Relaxed surfaces of CNi3Co3 (P-3m1)

Miller indices refer to the conventional cell with roughly a = 2.5 Å, c = 28.7 Å. A slab's termination, or an adsorbate's site, needn't be the most stable one. Unless it was free, the lattice is the bulk crystal's, which may come from another functional.

A (0001) slab (2 C, 6 Co and 6 Ni atoms, net moment 15.2 μB), relaxed in r2SCAN with the first 8 atoms held:
14
Lattice="2.4538 0 0 -1.2269 2.125 0 0 0 39.5011" pbc="T T F"
Ni 0 1.417 13.058
Co 0 0 15.091
Ni 1.227 0.708 17.113
Ni 0 1.417 19.151
Co 0 0 21.174
Ni 1.227 0.708 23.206
Co 0 1.417 25.247
Co 0 0 27.253
Ni 0 1.417 7.013
Co 0 0 9.013
Co 1.227 0.708 11.02
Ni 1.227 0.708 29.252
C 1.227 0.708 32.529
C 0 1.417 32.529
